Relaxed structures: P63/mmc C(0001) on R-3m Ba3Nb2O8(0001)

19 cells of C(0001) on 3 of Ba3Nb2O8(0001), with [8-1-70] along [10-10]; the film is strained by −2.8% and −2.8% in the plane and −0.6% along its normal. The learned potential PET-MAD placed the film on the substrate, for up to three pairs of terminations. DFT then relaxed up to 6 Å on each side of the interface, with the rest of the substrate held and the rest of the film rigid, and the same atoms of each slab alone.

The strained slab of P63/mmc C(0001) alone (C152), relaxed in r2SCAN+rVV10:
152
Lattice="0 10.4028 0 -9.0091 -5.2014 0 0 0 25.6" pbc="T T F"
C -1.792 -0.876 7.909
C -0.685 -0.057 7.947
C -1.63 8.154 7.921
C -4.162 -1.147 7.995
C -3.056 -0.327 7.976
C -8.27 3.23 8.009
C -8.425 4.602 7.967
C -7.321 5.422 8.022
C -5.11 7.065 8.025
C -2.738 7.338 7.964
C -0.364 7.608 7.996
C -4.005 7.883 7.97
C -7.48 -3.61 8.059
C -8.747 -3.067 8.107
C -6.375 -2.791 8.069
C -6.53 -1.421 8.126
C -5.424 -0.601 8.102
C -3.208 1.042 8.091
C -0.84 1.312 8.05
C -2.103 1.862 8.124
C -7.007 2.686 8.117
C -5.9 3.503 8.142
C -6.057 4.874 8.082
C -3.686 5.149 8.129
C -1.319 5.419 8.145
C -4.952 5.694 8.073
C -2.581 5.97 8.077
C -0.214 6.24 8.113
C -8.899 -1.696 8.188
C -7.795 -0.875 8.19
C -7.956 0.496 8.18
C -5.582 0.769 8.164
C -6.849 1.315 8.172
C -4.474 1.585 8.169
C -4.635 2.956 8.197
C -2.266 3.231 8.204
C -3.532 3.779 8.199
C -1.158 4.048 8.206
C -1.702 -0.907 11.31
C -2.65 7.302 11.349
C -2.806 8.674 11.317
C -0.437 8.946 11.33
C -8.496 -4.465 11.389
C -7.392 -3.644 11.425
C -5.177 -2.004 11.401
C -4.072 -1.185 11.366
C -4.229 0.185 11.424
C -1.86 0.464 11.367
C -3.126 1.007 11.429
C -0.753 1.281 11.409
C -7.077 4.021 11.425
C -8.342 4.567 11.367
C -5.969 4.837 11.445
C -6.128 6.208 11.418
C -3.756 6.484 11.398
C -1.384 6.757 11.395
C -5.022 7.027 11.397
C -0.277 7.575 11.38
C -7.55 -2.274 11.472
C -8.817 -1.732 11.504
C -6.441 -1.458 11.465
C -8.973 -0.36 11.509
C -6.602 -0.088 11.496
C -7.867 0.46 11.502
C -5.494 0.728 11.487
C -8.022 1.831 11.454
C -5.654 2.099 11.505
C -3.283 2.377 11.497
C -6.917 2.651 11.466
C -0.913 2.65 11.484
C -4.55 2.921 11.511
C -2.178 3.198 11.51
C -4.704 4.292 11.489
C -2.335 4.57 11.498
C -3.6 5.114 11.468
C -1.229 5.388 11.477
C -7.397 -3.634 14.786
C -8.662 -3.086 14.786
C -6.291 -2.812 14.786
C -8.82 -1.717 14.786
C -6.449 -1.444 14.786
C -4.078 -1.17 14.786
C -7.714 -0.896 14.786
C -1.707 -0.896 14.786
C -5.343 -0.622 14.786
C -2.972 -0.349 14.786
C -0.601 -0.075 14.786
C -7.872 0.473 14.786
C -5.501 0.746 14.786
C -3.13 1.02 14.786
C -6.765 1.294 14.786
C -0.759 1.294 14.786
C -4.395 1.568 14.786
C -2.024 1.841 14.786
C -6.923 2.663 14.786
C -4.552 2.937 14.786
C -8.188 3.21 14.786
C -2.182 3.21 14.786
C -5.817 3.484 14.786
C -3.446 3.758 14.786
C -1.075 4.032 14.786
C -8.346 4.579 14.786
C -5.975 4.853 14.786
C -3.604 5.127 14.786
C -7.24 5.4 14.786
C -1.233 5.4 14.786
C -4.869 5.674 14.786
C -2.498 5.948 14.786
C -0.127 6.221 14.786
C -5.027 7.043 14.786
C -2.656 7.317 14.786
C -0.285 7.59 14.786
C -3.92 7.864 14.786
C -1.55 8.138 14.786
C -8.522 -4.459 18.305
C -7.416 -3.638 18.306
C -7.574 -2.269 18.305
C -5.203 -1.995 18.305
C -8.838 -1.722 18.306
C -6.468 -1.448 18.306
C -4.097 -1.174 18.306
C -1.726 -0.9 18.306
C -8.996 -0.352 18.305
C -6.626 -0.079 18.305
C -4.255 0.195 18.305
C -7.89 0.469 18.306
C -1.884 0.469 18.305
C -5.519 0.742 18.306
C -3.148 1.016 18.306
C -0.778 1.29 18.306
C -8.048 1.838 18.305
C -5.677 2.111 18.305
C -3.307 2.385 18.305
C -6.942 2.659 18.306
C -0.936 2.659 18.305
C -4.571 2.932 18.306
C -2.2 3.206 18.306
C -7.1 4.028 18.305
C -4.729 4.301 18.305
C -8.364 4.575 18.306
C -2.358 4.575 18.305
C -5.994 4.849 18.306
C -3.623 5.122 18.306
C -1.252 5.396 18.306
C -6.151 6.218 18.305
C -3.781 6.491 18.305
C -1.41 6.765 18.305
C -5.045 7.039 18.306
C -2.674 7.312 18.306
C -0.303 7.586 18.306
C -2.832 8.682 18.305
C -0.462 8.955 18.305
